Relaxed point defects in Ca3GaAs3 (Pnma)

Each is one defect in a periodic cell, named by the atoms that it adds and removes. Nearby atoms may have rearranged, and its site needn't be the most stable one. Unless it was free, the lattice is the bulk crystal's, which may come from another functional.

One interstitial H atom (As36Ca36Ga12H, charge +1), loosely relaxed in r2SCAN+rVV10:
85
Lattice="12.1502 0 0 0 12.5416 0 0 0 13.3448" pbc="T T T"
Ca 7.879 3.132 0.032
Ca 7.884 7.317 0.041
Ca 7.878 11.501 0.032
Ca 0.798 1.045 1.446
As 10.871 3.122 1.512
Ca 0.784 5.229 1.459
As 10.854 7.314 1.512
Ca 0.784 9.403 1.459
As 10.871 11.504 1.512
As 3.046 3.131 1.609
As 3.049 7.312 1.62
As 3.046 11.493 1.61
As 6.578 1.044 2
As 6.583 5.217 2.006
As 6.583 9.414 2.005
Ga 5.3 3.132 2.702
Ga 5.31 7.316 2.704
Ga 5.3 11.5 2.703
Ca 9.389 1.044 2.876
Ca 9.396 5.217 2.872
Ca 9.396 9.414 2.873
Ca 3.317 1.043 3.764
Ca 3.321 5.228 3.781
Ca 3.321 9.399 3.781
Ga 11.392 3.131 3.979
Ga 11.374 7.316 3.972
Ga 11.392 11.501 3.979
As 0.532 1.044 4.712
As 0.509 5.231 4.679
As 0.509 9.399 4.68
As 9.121 3.13 5.041
As 9.111 7.313 5.034
As 9.121 11.495 5.042
Ca 6.848 1.044 5.221
As 4.75 3.128 5.187
Ca 6.853 5.224 5.209
As 4.773 7.312 5.169
Ca 6.853 9.405 5.208
As 4.749 11.495 5.187
Ca 1.776 3.23 6.614
Ca 1.813 7.317 6.632
Ca 1.775 11.403 6.613
Ca 10.348 1.043 6.689
Ca 10.339 5.233 6.689
Ca 10.339 9.394 6.689
H 2.937 1.049 6.892
Ca 5.373 3.195 8.132
Ca 5.327 7.316 8.121
Ca 5.373 11.436 8.131
As 7.392 1.048 8.176
As 7.424 5.245 8.175
As 7.425 9.392 8.174
As 3.046 5.233 8.302
As 3.046 9.402 8.301
As 3.1 1.046 8.437
As 11.667 3.142 8.644
As 11.668 11.488 8.644
As 11.657 7.315 8.653
Ga 0.692 1.043 9.392
Ga 0.772 5.246 9.384
Ga 0.772 9.382 9.384
Ca 8.861 3.135 9.554
Ca 8.865 7.317 9.572
Ca 8.861 11.497 9.553
Ca 2.769 3.229 10.491
Ca 2.785 7.315 10.477
Ca 2.769 11.4 10.491
Ga 6.867 1.044 10.638
Ga 6.868 5.226 10.644
Ga 6.869 9.403 10.643
As 5.581 3.134 11.335
As 5.581 11.496 11.334
As 5.592 7.316 11.352
As 9.13 1.047 11.721
As 9.123 5.222 11.731
As 9.123 9.415 11.731
As 1.37 1.046 11.778
As 1.298 5.248 11.849
As 1.298 9.386 11.85
Ca 11.384 3.14 11.907
Ca 11.368 7.315 11.914
Ca 11.385 11.488 11.908
Ca 4.3 1.042 13.301
Ca 4.302 5.231 13.328
Ca 4.302 9.396 13.328

One interstitial H atom (As36Ca36Ga12H, atomic moments summing to 0.5 μB), loosely relaxed in r2SCAN+rVV10:
85
Lattice="12.1502 0 0 0 12.5416 0 0 0 13.3448" pbc="T T T"
Ca 7.777 11.498 -0.001
Ca 7.857 3.139 0.062
Ca 7.859 7.318 0.061
Ca 0.829 1.132 1.462
As 10.798 3.107 1.507
Ca 0.72 5.229 1.471
As 10.798 7.343 1.506
Ca 0.835 9.328 1.465
As 11.158 11.496 1.537
As 3.016 3.162 1.636
As 3.015 7.288 1.637
As 3.028 11.49 1.65
As 6.516 1.091 2.02
As 6.559 5.23 2.003
As 6.525 9.367 2.022
H 8.421 11.49 2.084
Ga 5.276 3.154 2.703
Ga 5.275 7.297 2.701
Ga 5.302 11.501 2.693
Ca 9.336 0.868 2.771
Ca 9.338 9.598 2.757
Ca 9.374 5.23 2.892
Ca 3.329 1.043 3.806
Ca 3.277 5.224 3.809
Ca 3.333 9.407 3.807
Ga 11.333 3.107 3.964
Ga 11.328 7.365 3.962
Ga 11.439 11.509 4.021
As 0.526 1.075 4.712
As 0.46 5.235 4.666
As 0.524 9.396 4.706
As 9.087 3.114 5.029
As 9.089 7.334 5.034
As 9.155 11.496 5.091
Ca 6.862 1.052 5.213
As 4.751 3.141 5.184
Ca 6.841 5.222 5.225
As 4.753 7.3 5.182
Ca 6.87 9.394 5.209
As 4.781 11.491 5.179
Ca 1.786 3.145 6.646
Ca 1.787 7.313 6.647
Ca 10.358 1.063 6.698
Ca 10.33 5.228 6.679
Ca 10.36 9.392 6.701
Ca 1.798 11.501 6.653
Ca 5.294 3.14 8.131
Ca 5.295 7.325 8.132
Ca 5.298 11.501 8.128
As 7.382 1.056 8.2
As 7.374 5.235 8.193
As 7.384 9.416 8.199
As 3.035 1.055 8.302
As 3.027 5.232 8.309
As 3.033 9.407 8.303
As 11.635 3.139 8.675
As 11.636 7.311 8.675
As 11.649 11.495 8.679
Ga 0.766 1.049 9.377
Ga 0.76 5.223 9.384
Ga 0.766 9.399 9.378
Ca 8.829 3.144 9.572
Ca 8.83 7.316 9.571
Ca 8.846 11.501 9.568
Ca 2.755 3.139 10.469
Ca 2.753 7.313 10.468
Ca 2.735 11.497 10.458
Ga 6.837 1.043 10.666
Ga 6.838 5.228 10.666
Ga 6.835 9.412 10.665
As 5.528 11.498 11.335
As 5.562 3.138 11.365
As 5.558 7.319 11.363
As 9.107 1.046 11.747
As 9.102 5.228 11.739
As 9.106 9.414 11.742
As 1.306 1.054 11.839
As 1.306 9.4 11.843
Ca 11.37 3.134 11.902
As 1.299 5.227 11.853
Ca 11.368 7.317 11.906
Ca 11.383 11.497 11.948
Ca 4.259 1.047 13.329
Ca 4.263 5.225 13.319
Ca 4.263 9.403 13.327

One interstitial H atom (As72Ca72Ga24H, charge -1), relaxed in r2SCAN+rVV10:
169
Lattice="-12.1502 -12.5416 0 12.1502 -12.5416 0 -12.1502 0 13.3448" pbc="T T T"
Ca -4.282 -17.77 0.045
Ca -4.358 -13.589 0.008
Ca 7.886 -13.589 0.029
Ca -4.283 -9.408 0.043
Ca 7.882 -9.41 0.031
Ca -4.269 -5.226 0.03
Ca -11.38 -11.489 1.45
Ca 0.769 -3.148 1.45
As -1.307 -21.934 1.504
Ca 0.76 -19.83 1.455
As -1.328 -17.726 1.501
Ca 0.865 -15.746 1.461
As -0.942 -13.587 1.522
Ca 0.866 -11.431 1.461
As -1.327 -9.454 1.498
Ca 0.762 -7.349 1.454
As -1.306 -5.245 1.503
As -1.302 -1.047 1.503
As 3.078 -17.775 1.627
As -9.135 -13.591 1.619
As 3.086 -13.59 1.639
As -9.161 -9.383 1.622
As 3.079 -9.407 1.626
As 2.99 -5.254 1.622
As -5.568 -19.858 1.987
As -5.638 -15.736 2
As 6.61 -15.687 1.993
H -3.799 -13.59 2.048
As 6.609 -11.492 1.992
As -5.64 -11.441 1.999
As -5.569 -7.32 1.986
Ga -6.892 -17.786 2.686
Ca -2.812 -15.453 2.708
Ga -6.853 -13.588 2.675
Ga 5.341 -13.59 2.694
Ca -2.812 -11.723 2.705
Ga -6.894 -9.392 2.686
Ga 5.337 -9.401 2.706
Ga -6.815 -5.236 2.705
Ca -2.746 -24.032 2.887
Ca -2.759 -19.836 2.878
Ca -2.759 -7.343 2.875
Ca -2.744 -3.147 2.885
Ca -8.834 -15.68 3.784
Ca 3.354 -15.678 3.804
Ca -8.834 -11.499 3.783
Ca 3.355 -11.502 3.804
Ca -8.85 -7.31 3.8
Ca 3.302 -7.328 3.8
Ga -0.805 -17.699 3.949
Ga -0.805 -9.475 3.947
Ga -0.761 -21.93 3.971
Ga -12.911 -13.59 3.97
Ga -0.67 -13.587 3.98
Ga -0.762 -5.25 3.971
As 0.487 -19.83 4.671
As -11.646 -15.686 4.676
As 0.557 -15.701 4.713
As -11.645 -11.495 4.676
As 0.557 -11.476 4.712
As 0.488 -7.348 4.672
As -3.029 -21.94 5.047
As -3.047 -17.736 5.014
As -15.175 -13.59 5.049
As -3.046 -9.443 5.013
As -3.03 -5.239 5.045
As -2.968 -13.588 5.066
Ca -5.276 -24.034 5.23
As -7.356 -21.946 5.171
Ca -5.295 -19.841 5.214
As -7.394 -17.773 5.169
Ca -5.278 -15.683 5.184
As -7.368 -13.59 5.154
As 4.811 -13.59 5.175
Ca -5.277 -11.496 5.183
As -7.394 -9.407 5.169
Ca -5.293 -7.34 5.213
As -7.356 -5.236 5.17
Ca -5.277 -3.147 5.229
Ca -10.347 -17.778 6.629
Ca -10.346 -13.59 6.632
Ca 1.814 -13.588 6.645
Ca -10.347 -9.399 6.63
Ca 1.805 -9.412 6.645
Ca -10.345 -5.224 6.644
Ca -1.803 -19.834 6.684
Ca -13.94 -15.686 6.703
Ca -1.773 -15.685 6.678
Ca -13.94 -11.495 6.703
Ca -1.772 -11.493 6.678
Ca -1.804 -7.346 6.682
Ca -6.843 -21.951 8.124
Ca -6.85 -17.765 8.112
Ca -6.844 -13.589 8.102
Ca -6.85 -9.411 8.112
Ca -6.843 -5.227 8.123
Ca -6.841 -1.047 8.13
As -4.769 -19.857 8.176
As -4.767 -15.68 8.168
As -16.908 -11.5 8.188
As -4.766 -11.497 8.167
As -4.768 -7.319 8.176
As -4.758 -3.136 8.187
As -9.111 -19.861 8.297
As -9.109 -15.68 8.286
As -9.109 -11.498 8.286
As 3.047 -11.498 8.307
As -9.111 -7.316 8.298
As -9.103 -3.139 8.305
As -12.652 -17.77 8.655
As -12.644 -13.589 8.664
As -0.488 -13.589 8.664
As -12.651 -9.409 8.655
As -0.5 -9.406 8.665
As -12.65 -5.23 8.665
Ga -11.379 -19.856 9.37
Ga -11.372 -15.681 9.369
Ga -11.371 -11.498 9.37
Ga 0.774 -11.498 9.373
Ga -11.378 -7.323 9.369
Ga -11.375 -3.14 9.371
Ca -3.307 -17.768 9.548
Ca -3.299 -13.589 9.532
Ca -3.308 -9.409 9.549
Ca -15.456 -17.773 9.555
Ca -15.444 -13.589 9.571
Ca -15.456 -9.405 9.556
Ca -9.386 -21.948 10.464
Ca -9.379 -17.771 10.458
Ca -9.38 -13.59 10.457
Ca -9.378 -9.409 10.458
Ca -9.386 -5.232 10.464
Ca -9.398 -1.048 10.464
Ga -5.301 -19.858 10.645
Ga -5.298 -15.677 10.635
Ga -5.297 -11.503 10.634
Ga -5.301 -7.323 10.645
Ga -17.454 -15.676 10.652
Ga -17.453 -11.503 10.652
As -18.756 -13.59 11.334
As -6.569 -13.59 11.348
As -6.573 -17.768 11.351
As -18.729 -9.406 11.351
As -6.572 -9.413 11.351
As -6.578 -5.232 11.351
As -15.188 -19.858 11.721
As -15.192 -15.68 11.739
As -3.032 -15.677 11.712
As -15.192 -11.498 11.739
As -3.031 -11.501 11.711
As -15.188 -7.319 11.721
As -10.849 -24.035 11.839
As -10.846 -19.855 11.838
As -10.833 -15.682 11.83
As -10.834 -11.498 11.831
As -10.846 -7.326 11.837
As -10.849 -3.145 11.839
Ca -12.924 -21.944 11.894
Ca -12.924 -17.76 11.898
Ca -0.77 -13.59 11.89
Ca -12.924 -9.42 11.896
Ca -12.924 -5.236 11.893
Ca -12.913 -13.591 11.967
Ca -7.874 -19.865 13.313
Ca -20.047 -15.695 13.322
Ca -7.843 -15.674 13.316
Ca -20.05 -11.484 13.322
Ca -7.843 -11.507 13.314
Ca -7.872 -7.315 13.314
